Relaxed surfaces of WNa2O4 (Fd-3m)

Miller indices refer to the conventional cell with roughly a = 9.1 Å. A slab's termination, or an adsorbate's site, needn't be the most stable one. Unless it was free, the lattice is the bulk crystal's, which may come from another functional.

A (100) slab (12 Na, 24 O and 6 W atoms), relaxed in r2SCAN:
42
Lattice="6.4267 0 0 0 6.4267 0 0 0 28.4531" pbc="T T F"
Na 0.691 3.213 7.449
O 1.757 1.393 7.457
O 1.757 5.034 7.457
W 1.676 0 8.52
O 0.109 0 9.433
O 3.126 0 9.6
Na 4.757 1.642 9.731
O 0.11 3.213 9.701
Na 4.757 4.785 9.731
O 3.017 3.213 9.878
W 1.524 3.213 10.821
O 1.499 1.753 11.847
O 1.499 4.673 11.847
Na 6.357 0 11.905
Na 3.138 0 11.952
O 4.763 1.758 12.075
O 4.763 4.669 12.075
W 4.747 3.213 13.108
O 3.278 3.213 14.121
O 6.194 3.213 14.149
Na 1.516 1.607 14.227
Na 1.516 4.82 14.227
O 3.278 0 14.332
O 6.194 0 14.305
W 4.747 0 15.345
O 4.763 1.455 16.378
O 4.763 4.971 16.378
Na 3.138 3.213 16.501
Na 6.357 3.213 16.548
O 1.499 1.46 16.606
O 1.499 4.967 16.606
W 1.524 0 17.633
O 3.017 0 18.575
Na 4.757 1.572 18.722
Na 4.757 4.855 18.722
O 0.11 0 18.752
O 3.126 3.213 18.854
O 0.109 3.213 19.02
W 1.676 3.213 19.933
Na 0.691 0 21.004
O 1.757 1.821 20.996
O 1.757 4.606 20.996

A (100) slab (12 Na, 24 O and 6 W atoms), relaxed in r2SCAN with the first 20 atoms held:
42
Lattice="6.4267 0 0 0 6.4267 0 0 0 28.3472" pbc="T T F"
O 4.82 1.457 11.848
O 4.82 4.97 11.848
Na 0 3.213 11.954
Na 3.213 3.213 11.954
O 1.607 1.457 12.06
O 1.607 4.97 12.06
W 1.607 0 13.09
O 0.15 0 14.121
O 3.064 0 14.121
Na 4.82 1.607 14.227
Na 4.82 4.82 14.227
O 0.15 3.213 14.332
O 3.064 3.213 14.332
W 1.607 3.213 15.363
O 1.607 1.756 16.393
O 1.607 4.67 16.393
Na 0 0 16.499
Na 3.213 0 16.499
O 4.82 1.756 16.605
O 4.82 4.67 16.605
Na 3.414 0 7.45
Na 6.226 0 7.45
O 4.82 1.76 7.394
O 4.82 4.667 7.394
W 4.82 3.213 8.426
O 3.337 3.213 9.426
O 6.303 3.213 9.426
O 3.373 0 9.761
O 6.267 0 9.761
Na 1.607 1.579 9.84
Na 1.607 4.847 9.84
W 4.82 0 10.835
W 4.82 3.213 17.655
O 3.343 3.213 18.625
O 6.297 3.213 18.625
O 3.299 0 18.856
O 6.342 0 18.856
Na 1.607 1.658 18.97
Na 1.607 4.769 18.97
W 4.82 0 19.848
O 4.82 1.403 20.902
O 4.82 5.024 20.902

A (110) slab (16 Na, 32 O and 8 W atoms), relaxed in r2SCAN:
56
Lattice="6.4267 0 0 0 9.0888 0 0 0 27.6735" pbc="T T F"
Na 4.82 2.824 7.378
O 1.607 4.145 7.444
O 4.82 4.955 7.473
O 0.11 2.152 8.81
O 3.104 2.152 8.81
W 1.607 3.186 8.873
W 4.82 5.829 8.99
O 3.382 6.879 9.047
O 6.258 6.879 9.047
Na 0.009 9.047 9.303
Na 3.204 9.047 9.303
O 1.607 4.256 10.317
O 4.82 4.657 10.368
Na 1.607 6.661 10.461
Na 4.82 2.318 10.565
O 1.607 0.081 10.858
O 4.82 9.047 10.876
Na 3.216 4.532 12.127
Na 6.424 4.532 12.127
O 0.143 2.161 12.238
O 3.07 2.161 12.238
O 3.362 6.921 12.231
O 6.278 6.921 12.231
W 1.607 1.143 12.291
W 4.82 7.946 12.284
O 1.607 0.134 13.76
Na 1.607 6.814 13.82
O 4.82 8.934 13.769
Na 4.82 2.269 13.854
O 1.607 4.39 13.904
O 4.82 4.678 13.913
O 0.149 2.377 15.443
O 3.065 2.377 15.443
W 1.607 3.402 15.389
W 4.82 5.687 15.382
O 3.357 6.706 15.435
O 6.283 6.706 15.435
Na 0.002 9.076 15.547
Na 3.211 9.076 15.547
O 1.607 4.503 16.797
O 4.82 4.625 16.815
Na 1.607 6.863 17.109
Na 4.82 2.117 17.212
O 1.607 0.113 17.305
O 4.82 8.8 17.357
Na 3.223 4.503 18.37
Na 6.417 4.503 18.37
O 0.169 2.335 18.627
O 3.045 2.335 18.627
W 1.607 1.285 18.684
W 4.82 7.73 18.801
O 3.323 6.696 18.863
O 6.317 6.696 18.863
O 1.607 0.41 20.2
O 4.82 8.689 20.23
Na 1.607 7.369 20.295

A (310) slab (32 Na, 64 O and 16 W atoms), relaxed in r2SCAN with the first 50 atoms held:
112
Lattice="9.0888 0 0 0 14.3706 0 0 0 27.4856" pbc="T T F"
O 4.65 0.652 11.453
O 8.983 7.837 11.453
Na 2.272 0.719 11.587
W 1.136 4.311 11.587
Na 2.272 7.904 11.587
W 3.408 11.496 11.587
O 8.983 0.786 11.721
O 4.65 7.971 11.721
O 2.166 3.008 12.239
O 2.378 10.193 12.239
Na 4.544 2.874 12.306
Na 0 10.059 12.306
O 6.922 2.74 12.373
O 6.711 9.925 12.373
O 0.106 4.963 12.89
O 4.438 12.148 12.89
W 7.953 1.437 13.024
Na 6.817 5.03 13.024
W 5.68 8.622 13.024
Na 6.817 12.215 13.024
O 4.438 5.097 13.158
O 0.106 12.282 13.158
Na 4.544 0 13.743
O 6.922 0.134 13.676
Na 0 7.185 13.743
O 6.711 7.319 13.676
O 2.378 7.051 13.81
O 2.166 14.237 13.81
O 8.983 2.089 14.327
O 4.65 9.274 14.327
Na 2.272 2.156 14.461
W 3.408 5.748 14.461
Na 2.272 9.341 14.461
W 1.136 12.934 14.461
O 4.65 2.223 14.595
O 8.983 9.408 14.595
O 2.378 4.445 15.113
O 2.166 11.63 15.113
O 6.711 4.177 15.247
Na 0 4.311 15.18
O 6.922 11.363 15.247
Na 4.544 11.496 15.18
O 4.438 6.4 15.764
O 0.106 13.585 15.764
W 5.68 2.874 15.898
Na 6.817 6.467 15.898
W 7.953 10.059 15.898
Na 6.817 13.652 15.898
O 0.106 6.534 16.032
O 4.438 13.719 16.032
O 4.279 2.451 7.32
O 0.266 9.637 7.32
O 2.303 4.379 8.035
O 2.242 11.564 8.035
Na 0.1 4.512 8.135
Na 4.444 11.698 8.135
W 3.306 3.01 8.633
W 1.239 10.196 8.633
Na 1.971 6.588 8.736
Na 2.574 13.774 8.736
O 8.832 6.574 8.822
O 4.801 13.76 8.822
O 2.229 1.636 9.175
O 2.316 8.821 9.175
O 6.81 1.32 9.549
O 6.823 8.505 9.549
Na 9.059 1.578 9.67
Na 4.575 8.763 9.67
O 4.406 3.605 9.932
O 0.138 10.79 9.932
W 5.756 0.032 10.178
W 7.877 7.217 10.178
Na 6.73 3.53 10.259
O 0.065 3.714 10.263
Na 6.903 10.715 10.259
O 4.479 10.899 10.263
O 6.836 5.873 10.743
O 6.797 13.058 10.743
O 2.142 5.621 10.891
O 2.403 12.807 10.891
Na 4.483 5.716 11.064
Na 0.061 12.902 11.064
O 6.702 1.554 16.528
O 6.932 8.74 16.528
O 2.241 1.328 16.595
Na 9.02 1.501 16.637
O 2.303 8.513 16.595
Na 4.613 8.686 16.637
O 4.609 3.502 17.144
O 9.024 10.687 17.144
W 1.295 7.168 17.255
W 3.25 14.353 17.255
O 9.042 3.673 17.38
O 4.591 10.858 17.38
Na 2.271 3.595 17.49
Na 2.273 10.78 17.49
O 2.399 5.897 17.827
O 2.145 13.083 17.827
Na 4.63 5.479 18.152
O 6.893 5.709 18.203
Na 9.003 12.665 18.152
O 6.74 12.895 18.203
O 4.102 0.644 18.619
O 0.442 7.829 18.619
W 7.98 4.32 18.718
W 5.653 11.505 18.718
Na 6.234 0.872 18.975
Na 7.399 8.058 18.975
O 7.006 2.963 19.292
O 6.628 10.149 19.292
O 9.007 4.854 20
O 4.627 12.039 20
